Relaxed structures: Fd-3m LaRh2(110) on Pmc21 AlGaN2(100) [wurtzite (11-20)]

2 cells of LaRh2(110) on 3 of AlGaN2(100), with [1-10] along [010]; the film is strained by +0.8% and +0.1% in the plane and −0.2% along its normal. The learned potential PET-MAD placed the film on the substrate, for up to three pairs of terminations. DFT then relaxed up to 6 Å on each side of the interface, with the rest of the substrate held and the rest of the film rigid, and the same atoms of each slab alone.

The interface (36 Al, 36 Ga, 20 La, 72 N and 40 Rh atoms), relaxed in r2SCAN+rVV10:
204
Lattice="0 5.4351 0 -15.2632 0 0 0 0 44.8" pbc="T T F"
N -12.029 1.844 6.661
N -6.941 1.844 6.661
N -1.853 1.844 6.661
N -14.574 3.591 6.662
N -9.486 3.591 6.662
N -4.398 3.591 6.662
Al -10.269 1.993 6.873
Al -5.181 1.993 6.873
Al -0.094 1.993 6.873
Al -12.814 3.441 6.877
Al -7.726 3.441 6.877
Al -2.639 3.441 6.877
N -14.666 0.937 8.23
Ga -12.71 0.9 8.178
N -9.578 0.937 8.23
Ga -7.622 0.9 8.178
N -4.49 0.937 8.23
Ga -2.534 0.9 8.178
Ga -15.253 4.534 8.179
N -12.123 4.497 8.231
Ga -10.166 4.534 8.179
N -7.035 4.497 8.231
Ga -5.078 4.534 8.179
N -1.947 4.497 8.231
Al -15.261 1.819 9.82
N -12.069 1.841 9.796
Al -10.173 1.819 9.82
N -6.981 1.841 9.796
Al -5.085 1.819 9.82
N -1.893 1.841 9.796
N -14.613 3.593 9.796
Al -12.718 3.615 9.821
N -9.526 3.593 9.796
Al -7.63 3.615 9.821
N -4.438 3.593 9.796
Al -2.542 3.615 9.821
N -14.675 0.94 11.373
Ga -12.716 0.913 11.37
N -9.587 0.94 11.373
Ga -7.629 0.913 11.37
N -4.5 0.94 11.373
Ga -2.541 0.913 11.37
Ga -15.26 4.521 11.37
N -12.131 4.494 11.374
Ga -10.172 4.521 11.37
N -7.043 4.494 11.374
Ga -5.084 4.521 11.37
N -1.956 4.494 11.374
Al -10.176 1.816 12.938
Al -5.088 1.816 12.938
Al 0 1.816 12.938
N -12.064 1.854 12.938
N -6.976 1.854 12.938
N -1.889 1.854 12.938
N -14.608 3.581 12.938
Al -12.72 3.619 12.938
N -9.52 3.581 12.938
Al -7.632 3.619 12.938
N -4.433 3.581 12.938
Al -2.544 3.619 12.938
N -14.683 0.944 14.509
Ga -12.722 0.915 14.509
N -9.595 0.944 14.509
Ga -7.634 0.915 14.509
N -4.507 0.944 14.509
Ga -2.546 0.915 14.509
N -12.139 4.491 14.509
Ga -10.178 4.52 14.509
N -7.051 4.491 14.509
Ga -5.09 4.52 14.509
N -1.963 4.491 14.509
Ga -0.002 4.52 14.509
Al -10.176 1.816 16.08
Al -5.088 1.816 16.08
Al 0 1.816 16.08
N -12.064 1.854 16.08
N -6.976 1.854 16.08
N -1.889 1.854 16.08
N -14.608 3.581 16.08
Al -12.72 3.619 16.08
N -9.52 3.581 16.08
Al -7.632 3.619 16.08
N -4.433 3.581 16.08
Al -2.544 3.619 16.08
N -14.683 0.944 17.651
Ga -12.722 0.915 17.651
N -9.595 0.944 17.651
Ga -7.634 0.915 17.651
N -4.507 0.944 17.651
Ga -2.546 0.915 17.651
N -12.139 4.491 17.651
Ga -10.178 4.52 17.651
N -7.051 4.491 17.651
Ga -5.09 4.52 17.651
N -1.963 4.491 17.651
Ga -0.002 4.52 17.651
Al -10.184 1.828 19.218
Al -5.085 1.814 19.224
N -1.894 1.838 19.238
Al 0 1.812 19.222
N -12.074 1.851 19.228
N -6.974 1.86 19.196
N -14.606 3.575 19.196
Al -12.716 3.621 19.224
N -9.526 3.597 19.238
Al -7.632 3.623 19.222
N -4.442 3.585 19.228
Al -2.553 3.607 19.218
Ga -7.643 0.921 20.741
Ga -0.012 4.515 20.741
N -14.687 0.927 20.785
Ga -12.726 0.916 20.811
N -4.497 0.934 20.791
Ga -2.548 0.884 20.813
N -9.595 0.973 20.785
N -12.129 4.502 20.791
N -7.056 4.508 20.785
Ga -5.094 4.519 20.811
N -1.964 4.462 20.785
Ga -10.18 4.552 20.813
N -6.951 1.899 22.248
N -14.583 3.536 22.248
Al -5.075 1.816 22.367
N -1.898 1.801 22.426
Al -0.009 1.784 22.375
N -12.051 1.867 22.375
Al -10.171 1.864 22.363
Al -12.707 3.619 22.367
N -9.53 3.635 22.426
N -4.419 3.569 22.375
Al -2.539 3.571 22.363
Al -7.641 3.652 22.375
Ga -7.585 0.969 23.781
Ga -15.217 4.467 23.781
N -4.496 0.847 23.862
N -14.691 0.923 23.927
N -9.514 1.012 23.875
N -1.882 4.424 23.875
N -7.06 4.512 23.927
N -12.128 4.589 23.862
Ga -2.59 0.75 23.962
Ga -12.707 0.985 23.991
Ga -5.075 4.45 23.991
Ga -10.221 4.686 23.962
Rh -6.448 2.637 25.237
Rh -14.08 2.799 25.237
Rh -4.287 1.325 25.931
Rh -11.918 4.111 25.931
La -9.502 2.207 25.971
La -1.87 3.229 25.971
Rh -12.001 1.362 26.443
Rh -4.369 4.074 26.442
La -14.804 0.342 26.457
La -7.173 5.094 26.457
Rh -2.471 0.185 27.678
Rh -10.103 5.25 27.678
Rh -6.083 2.509 27.756
Rh -13.714 2.927 27.756
Rh -8.094 1.282 28.979
Rh -0.439 1.462 29.018
La -10.85 2.71 29.048
La -3.218 2.726 29.048
Rh -8.071 3.974 29.018
Rh -0.462 4.154 28.979
La -5.166 0.004 29.086
La -12.798 5.432 29.086
Rh -2.318 0.024 30.384
Rh -6.147 2.683 30.361
Rh -13.778 2.752 30.361
Rh -9.949 5.413 30.384
Rh -11.877 1.358 31.72
Rh -4.246 1.358 31.72
La -9.009 2.718 31.721
La -1.377 2.718 31.721
Rh -11.877 4.078 31.72
Rh -4.245 4.078 31.72
La -14.743 5.434 31.723
La -7.112 5.434 31.723
Rh -13.817 2.714 33.022
Rh -6.185 2.714 33.022
Rh -9.95 5.434 33.083
Rh -2.318 5.434 33.083
La -10.895 2.715 34.365
La -3.263 2.715 34.365
La -12.889 5.433 34.42
La -5.258 5.433 34.42
Rh -8.042 1.343 34.485
Rh -0.41 1.343 34.485
Rh -8.046 4.09 34.482
Rh -0.414 4.09 34.482
Rh -13.761 2.716 35.649
Rh -6.13 2.716 35.649
Rh -9.929 5.433 35.798
Rh -2.297 5.433 35.798
Rh -11.865 1.366 36.923
Rh -4.234 1.366 36.923
Rh -11.864 4.069 36.918
Rh -4.232 4.069 36.918
La -9.081 2.731 37.165
La -1.449 2.731 37.165
La -14.293 0.013 37.557
La -6.662 0.013 37.557
Rh -14.003 2.744 38.164
Rh -6.371 2.744 38.164

The strained slab of Fd-3m LaRh2(110) alone (20 La and 40 Rh atoms), relaxed in r2SCAN+rVV10:
60
Lattice="0 5.4351 0 -15.2632 0 0 0 0 25.92" pbc="T T F"
Rh -14.002 2.734 6.476
Rh -6.367 2.731 6.474
La -6.706 0.001 7.149
La -14.341 0 7.153
La -9.091 2.722 7.589
La -1.46 2.722 7.588
Rh -11.919 1.364 7.775
Rh -4.286 1.363 7.775
Rh -11.913 4.073 7.78
Rh -4.281 4.072 7.779
Rh -9.947 0.005 8.886
Rh -2.314 0.004 8.886
Rh -13.82 2.719 9.029
Rh -6.189 2.72 9.028
Rh -8.087 1.355 10.22
Rh -0.456 1.355 10.22
Rh -8.088 4.087 10.218
Rh -0.456 4.087 10.219
La -12.915 0.004 10.292
La -5.284 0.003 10.291
La -10.941 2.721 10.325
La -3.31 2.721 10.325
Rh -9.976 0.003 11.607
Rh -2.345 0.003 11.607
Rh -13.825 2.721 11.633
Rh -6.193 2.721 11.633
La -14.774 0.001 12.975
La -7.143 0.001 12.975
Rh -11.909 1.361 12.972
Rh -4.277 1.361 12.972
La -9.04 2.721 12.973
La -1.409 2.721 12.973
Rh -11.908 4.08 12.972
Rh -4.277 4.08 12.972
Rh -9.981 0.001 14.335
Rh -2.349 0.001 14.335
Rh -13.848 2.716 14.273
Rh -6.216 2.716 14.273
La -10.926 2.717 15.617
La -3.294 2.717 15.617
La -12.921 0.001 15.671
La -5.289 0.001 15.671
Rh -8.073 1.345 15.736
Rh -0.442 1.345 15.736
Rh -8.077 4.092 15.734
Rh -0.446 4.092 15.734
Rh -13.792 2.718 16.9
Rh -6.161 2.718 16.9
Rh -9.96 0 17.049
Rh -2.329 0 17.049
Rh -11.896 1.368 18.174
Rh -4.265 1.368 18.174
Rh -11.895 4.071 18.17
Rh -4.263 4.071 18.17
La -9.112 2.733 18.416
La -1.481 2.733 18.416
La -14.324 0.015 18.808
La -6.693 0.015 18.808
Rh -14.034 2.746 19.415
Rh -6.402 2.746 19.415

The interface (36 Al, 36 Ga, 20 La, 72 N and 40 Rh atoms), relaxed in r2SCAN+rVV10:
204
Lattice="0 5.4351 0 -15.2632 0 0 0 0 44.8" pbc="T T F"
N -12.029 1.844 6.996
N -6.941 1.844 6.996
N -1.853 1.844 6.996
N -14.574 3.591 6.997
N -9.486 3.591 6.997
N -4.398 3.591 6.997
Al -10.269 1.993 7.208
Al -5.181 1.993 7.208
Al -0.094 1.993 7.208
Al -12.814 3.441 7.212
Al -7.726 3.441 7.212
Al -2.639 3.441 7.212
Ga -12.71 0.9 8.513
Ga -7.622 0.9 8.513
Ga -2.534 0.9 8.513
Ga -15.253 4.534 8.514
Ga -10.166 4.534 8.514
Ga -5.078 4.534 8.514
N -14.666 0.937 8.565
N -9.578 0.937 8.565
N -4.49 0.937 8.565
N -12.123 4.497 8.566
N -7.035 4.497 8.566
N -1.947 4.497 8.566
N -12.069 1.841 10.131
N -6.981 1.841 10.131
N -1.893 1.841 10.131
N -14.613 3.593 10.13
N -9.526 3.593 10.13
N -4.438 3.593 10.13
Al -15.261 1.819 10.155
Al -10.173 1.819 10.155
Al -5.085 1.819 10.155
Al -12.718 3.615 10.156
Al -7.63 3.615 10.156
Al -2.542 3.615 10.156
N -14.675 0.94 11.708
Ga -12.716 0.913 11.705
N -9.587 0.94 11.708
Ga -7.629 0.913 11.705
N -4.5 0.94 11.708
Ga -2.541 0.913 11.705
Ga -15.26 4.521 11.705
N -12.131 4.494 11.709
Ga -10.172 4.521 11.705
N -7.043 4.494 11.709
Ga -5.084 4.521 11.705
N -1.956 4.494 11.709
Al -10.176 1.816 13.273
Al -5.088 1.816 13.273
Al 0 1.816 13.273
N -12.064 1.854 13.273
N -6.976 1.854 13.273
N -1.889 1.854 13.273
N -14.608 3.581 13.273
Al -12.72 3.619 13.273
N -9.52 3.581 13.273
Al -7.632 3.619 13.273
N -4.433 3.581 13.273
Al -2.544 3.619 13.273
N -14.683 0.944 14.844
Ga -12.722 0.915 14.844
N -9.595 0.944 14.844
Ga -7.634 0.915 14.844
N -4.507 0.944 14.844
Ga -2.546 0.915 14.844
N -12.139 4.491 14.844
Ga -10.178 4.52 14.844
N -7.051 4.491 14.844
Ga -5.09 4.52 14.844
N -1.963 4.491 14.844
Ga -0.002 4.52 14.844
Al -10.176 1.816 16.415
Al -5.088 1.816 16.415
Al 0 1.816 16.415
N -12.064 1.854 16.415
N -6.976 1.854 16.415
N -1.889 1.854 16.415
N -14.608 3.581 16.415
Al -12.72 3.619 16.415
N -9.52 3.581 16.415
Al -7.632 3.619 16.415
N -4.433 3.581 16.415
Al -2.544 3.619 16.415
N -14.683 0.944 17.986
Ga -12.722 0.915 17.986
N -9.595 0.944 17.986
Ga -7.634 0.915 17.986
N -4.507 0.944 17.986
Ga -2.546 0.915 17.986
N -12.139 4.491 17.986
Ga -10.178 4.52 17.986
N -7.051 4.491 17.986
Ga -5.09 4.52 17.986
N -1.963 4.491 17.986
Ga -0.002 4.52 17.986
N -1.891 1.845 19.546
Al -0.001 1.806 19.547
N -9.523 3.59 19.546
Al -7.632 3.629 19.547
N -12.064 1.847 19.561
Al -10.173 1.822 19.566
Al -5.094 1.822 19.559
N -6.984 1.862 19.557
N -14.616 3.573 19.557
Al -12.726 3.614 19.559
N -4.433 3.589 19.561
Al -2.541 3.614 19.566
N -14.679 0.906 21.084
Ga -12.725 0.911 21.137
Ga -7.627 0.942 21.147
N -4.51 0.945 21.128
Ga -2.561 0.891 21.088
Ga -15.258 4.494 21.147
N -12.141 4.491 21.127
Ga -10.193 4.545 21.088
N -7.047 4.53 21.084
Ga -5.094 4.525 21.137
N -9.588 0.962 21.152
N -1.957 4.474 21.152
N -1.909 1.833 22.646
N -9.541 3.604 22.646
Al -0.025 1.745 22.655
N -12.054 1.833 22.717
Al -10.171 1.836 22.747
Al -5.049 1.83 22.721
N -6.932 1.959 22.678
N -14.564 3.478 22.678
Al -12.681 3.607 22.721
N -4.422 3.605 22.718
Al -2.539 3.601 22.747
Al -7.657 3.692 22.655
N -14.757 0.764 24.1
Ga -2.531 0.789 24.127
Ga -10.163 4.648 24.127
N -7.125 4.673 24.1
N -4.447 0.866 24.274
Ga -12.877 0.97 24.308
Ga -7.461 1.115 24.308
Ga -15.093 4.322 24.308
Ga -5.245 4.468 24.308
N -12.079 4.571 24.274
N -9.512 1.087 24.358
N -1.881 4.35 24.357
Rh -4.849 2.465 25.7
Rh -12.481 2.974 25.7
Rh -0.854 0.524 25.869
Rh -8.486 4.914 25.87
La -9.438 2.43 26.539
La -1.806 3.008 26.539
Rh -6.766 1.322 26.942
Rh -14.397 4.118 26.942
La -3.861 0.11 26.997
La -11.493 5.329 26.997
Rh -14.191 1.418 27.158
Rh -6.558 4.022 27.156
Rh -8.63 0.01 28.417
Rh -4.765 2.623 28.383
Rh -12.396 2.818 28.382
Rh -0.998 5.432 28.417
La -7.747 2.722 29.622
La -0.115 2.722 29.623
Rh -2.892 1.345 29.729
Rh -10.546 1.391 29.671
Rh -10.525 4.098 29.73
Rh -2.915 4.052 29.672
La -13.419 0.054 29.756
La -5.787 5.389 29.756
Rh -8.639 0.005 31.053
Rh -1.007 0.005 31.053
Rh -12.451 2.721 31.056
Rh -4.819 2.721 31.056
La -11.493 0.003 32.406
La -3.862 0.003 32.406
Rh -14.359 1.363 32.403
Rh -6.728 1.363 32.403
La -9.596 2.723 32.404
La -1.964 2.723 32.404
Rh -14.36 4.083 32.403
Rh -6.728 4.083 32.403
Rh -8.66 0.003 33.77
Rh -1.028 0.003 33.77
Rh -12.428 2.72 33.77
Rh -4.796 2.72 33.77
La -13.411 0.003 34.993
La -5.779 0.003 34.993
La -7.682 2.719 34.99
La -0.05 2.719 34.99
Rh -10.544 1.363 35.166
Rh -2.913 1.363 35.166
Rh -10.542 4.081 35.167
Rh -2.91 4.081 35.167
Rh -8.656 0.002 36.464
Rh -1.024 0.002 36.464
Rh -12.432 2.723 36.459
Rh -4.8 2.723 36.459
Rh -14.348 1.345 37.589
Rh -6.717 1.345 37.589
Rh -14.369 4.062 37.587
Rh -6.738 4.062 37.587
La -11.814 0.017 37.811
La -4.182 0.017 37.811
La -9.298 2.732 37.793
La -1.667 2.732 37.793

The strained slab of Fd-3m LaRh2(110) alone (20 La and 40 Rh atoms), relaxed in r2SCAN+rVV10:
60
Lattice="0 5.4351 0 -15.2632 0 0 0 0 25.6" pbc="T T F"
Rh -8.723 0.018 6.827
Rh -1.093 0.015 6.827
Rh -12.27 2.726 6.835
Rh -4.641 2.728 6.834
La -11.62 0.012 7.589
La -3.989 0.012 7.586
La -9.367 2.729 7.559
La -1.737 2.729 7.563
Rh -14.316 1.37 8.081
Rh -6.685 1.371 8.082
Rh -14.318 4.088 8.079
Rh -6.686 4.088 8.08
Rh -8.626 0.012 9.373
Rh -0.994 0.012 9.374
Rh -12.382 2.731 9.379
Rh -4.749 2.731 9.378
La -13.325 0.013 10.615
La -5.693 0.013 10.615
Rh -10.503 1.372 10.614
Rh -2.872 1.372 10.614
La -7.686 2.731 10.611
La -0.054 2.731 10.611
Rh -10.504 4.09 10.615
Rh -2.872 4.09 10.615
Rh -8.597 0.014 12.009
Rh -0.965 0.014 12.009
Rh -12.409 2.73 12.012
Rh -4.778 2.73 12.012
La -11.452 0.012 13.362
La -3.82 0.012 13.362
Rh -14.318 1.372 13.359
Rh -6.686 1.372 13.359
La -9.554 2.732 13.36
La -1.922 2.732 13.36
Rh -14.318 4.092 13.359
Rh -6.686 4.092 13.359
Rh -8.618 0.012 14.725
Rh -0.987 0.012 14.725
Rh -12.386 2.729 14.726
Rh -4.755 2.729 14.726
La -13.369 0.012 15.948
La -5.737 0.012 15.948
La -7.64 2.728 15.945
La -0.009 2.728 15.945
Rh -10.502 1.372 16.122
Rh -2.871 1.372 16.122
Rh -10.5 4.09 16.123
Rh -2.869 4.09 16.123
Rh -8.614 0.011 17.419
Rh -0.982 0.011 17.419
Rh -12.39 2.732 17.414
Rh -4.759 2.732 17.414
Rh -14.306 1.354 18.545
Rh -6.675 1.354 18.545
Rh -14.328 4.071 18.543
Rh -6.696 4.071 18.543
La -9.257 2.741 18.748
La -1.625 2.741 18.748
La -11.772 0.026 18.767
La -4.141 0.026 18.767

The interface (36 Al, 36 Ga, 20 La, 72 N and 40 Rh atoms), relaxed in r2SCAN+rVV10:
204
Lattice="0 5.4351 0 -15.2632 0 0 0 0 44.8" pbc="T T F"
N -14.648 0.947 6.701
N -9.56 0.947 6.701
N -4.472 0.947 6.701
N -12.105 4.485 6.701
N -7.017 4.485 6.701
N -1.93 4.485 6.701
Ga -12.839 0.736 6.88
Ga -7.752 0.736 6.88
Ga -2.664 0.736 6.88
Ga -10.296 4.695 6.88
Ga -5.208 4.695 6.88
Ga -0.12 4.695 6.88
Al -15.259 1.836 8.208
N -12.06 1.845 8.233
Al -10.171 1.836 8.208
N -6.972 1.845 8.233
Al -5.084 1.836 8.208
N -1.884 1.845 8.233
N -14.607 3.588 8.234
Al -12.718 3.597 8.207
N -9.519 3.588 8.234
Al -7.631 3.597 8.207
N -4.431 3.588 8.234
Al -2.543 3.597 8.207
Ga -12.723 0.906 9.834
Ga -7.635 0.906 9.834
Ga -2.547 0.906 9.834
N -14.685 0.953 9.81
N -9.597 0.953 9.81
N -4.509 0.953 9.81
N -12.142 4.481 9.81
Ga -10.18 4.528 9.834
N -7.054 4.481 9.81
Ga -5.092 4.528 9.834
N -1.966 4.481 9.81
Ga -0.004 4.528 9.834
N -12.069 1.85 11.383
Al -10.177 1.818 11.385
N -6.981 1.85 11.383
Al -5.09 1.818 11.385
N -1.894 1.85 11.383
Al -0.002 1.818 11.385
N -14.614 3.585 11.384
Al -12.722 3.617 11.385
N -9.526 3.585 11.384
Al -7.634 3.617 11.385
N -4.438 3.585 11.384
Al -2.546 3.617 11.385
N -14.683 0.944 12.953
Ga -12.722 0.915 12.953
N -9.595 0.944 12.953
Ga -7.634 0.915 12.953
N -4.507 0.944 12.953
Ga -2.546 0.915 12.953
N -12.139 4.491 12.953
Ga -10.178 4.52 12.953
N -7.051 4.491 12.953
Ga -5.09 4.52 12.953
N -1.963 4.491 12.953
Ga -0.002 4.52 12.953
Al -10.176 1.816 14.523
Al -5.088 1.816 14.523
Al 0 1.816 14.523
N -12.064 1.854 14.523
N -6.976 1.854 14.523
N -1.889 1.854 14.523
N -14.608 3.581 14.523
Al -12.72 3.619 14.523
N -9.52 3.581 14.523
Al -7.632 3.619 14.523
N -4.433 3.581 14.523
Al -2.544 3.619 14.523
N -14.683 0.944 16.094
Ga -12.722 0.915 16.094
N -9.595 0.944 16.094
Ga -7.634 0.915 16.094
N -4.507 0.944 16.094
Ga -2.546 0.915 16.094
N -12.139 4.491 16.094
Ga -10.178 4.52 16.094
N -7.051 4.491 16.094
Ga -5.09 4.52 16.094
N -1.963 4.491 16.094
Ga -0.002 4.52 16.094
Al -10.176 1.816 17.665
Al -5.088 1.816 17.665
Al 0 1.816 17.665
N -12.064 1.854 17.665
N -6.976 1.854 17.665
N -1.889 1.854 17.665
N -14.608 3.581 17.665
Al -12.72 3.619 17.665
N -9.52 3.581 17.665
Al -7.632 3.619 17.665
N -4.433 3.581 17.665
Al -2.544 3.619 17.665
N -14.678 0.92 19.224
Ga -12.72 0.922 19.247
Ga -7.644 0.931 19.232
N -4.497 0.93 19.214
Ga -2.541 0.891 19.224
N -12.129 4.505 19.214
Ga -10.173 4.544 19.223
N -7.047 4.515 19.225
Ga -5.089 4.513 19.247
Ga -0.013 4.504 19.231
N -9.604 0.971 19.259
N -1.973 4.464 19.259
Al -5.098 1.811 20.748
Al -12.73 3.624 20.748
Al -15.258 1.775 20.798
N -1.886 1.791 20.807
N -12.082 1.859 20.847
Al -10.186 1.879 20.83
N -6.982 1.889 20.779
N -14.614 3.546 20.778
N -9.518 3.644 20.807
N -4.451 3.577 20.847
Al -2.555 3.556 20.83
Al -7.627 3.66 20.798
N -4.476 0.905 22.294
N -12.108 4.53 22.294
Ga -2.526 0.798 22.352
N -14.693 0.854 22.356
Ga -7.656 1.005 22.377
N -9.595 1.066 22.43
N -1.963 4.369 22.43
Ga -0.025 4.43 22.377
Ga -10.157 4.637 22.352
N -7.061 4.582 22.356
Ga -12.734 0.913 22.469
Ga -5.102 4.523 22.469
Al -5.133 1.963 23.64
Al -12.765 3.473 23.64
N -6.936 2.097 23.814
N -14.568 3.339 23.814
N -1.986 1.626 23.979
Al -0.11 1.628 23.954
Al -10.095 2.038 24.026
Al -2.463 3.397 24.026
N -9.618 3.81 23.979
Al -7.742 3.808 23.954
N -11.985 1.843 24.081
N -4.353 3.592 24.081
Rh -6.741 0.491 25.197
Rh -14.372 4.945 25.197
La -3.363 0.341 25.826
La -10.993 5.095 25.825
Rh -8.905 1.317 26.324
Rh -1.274 4.12 26.324
Rh -0.8 1.401 26.405
La -13.314 2.392 26.432
La -5.682 3.045 26.432
Rh -8.431 4.035 26.406
Rh -10.569 2.698 27.739
Rh -2.937 2.738 27.739
Rh -6.755 0.117 27.773
Rh -14.387 5.32 27.772
La -2.097 0.022 29.046
Rh -4.876 1.397 29.046
Rh -12.508 4.041 29.046
La -9.729 5.415 29.046
Rh -12.505 1.308 29.086
La -7.749 2.731 29.098
La -0.117 2.706 29.098
Rh -4.873 4.129 29.086
Rh -6.822 0.003 30.396
Rh -10.62 2.702 30.432
Rh -2.988 2.736 30.431
Rh -14.454 5.434 30.396
La -11.57 0.002 31.763
La -3.938 0.002 31.763
Rh -8.702 1.361 31.762
Rh -1.07 1.361 31.762
La -13.467 2.717 31.765
La -5.836 2.717 31.765
Rh -8.702 4.077 31.762
Rh -1.07 4.077 31.762
Rh -10.629 2.717 33.125
Rh -2.998 2.717 33.125
Rh -14.394 5.433 33.064
Rh -6.762 5.433 33.064
La -9.684 5.433 34.407
La -2.053 5.433 34.407
Rh -12.533 1.373 34.524
Rh -4.901 1.373 34.524
La -7.689 2.717 34.462
La -0.058 2.717 34.462
Rh -12.537 4.061 34.527
Rh -4.905 4.061 34.527
Rh -14.45 5.434 35.691
Rh -6.818 5.434 35.691
Rh -10.65 2.716 35.84
Rh -3.018 2.716 35.84
Rh -8.715 1.353 36.96
Rh -1.083 1.353 36.96
Rh -8.714 4.084 36.965
Rh -1.082 4.084 36.965
La -11.498 0.014 37.207
La -3.866 0.014 37.207
La -13.917 2.732 37.599
La -6.286 2.732 37.599
Rh -14.208 0.027 38.206
Rh -6.576 0.027 38.206
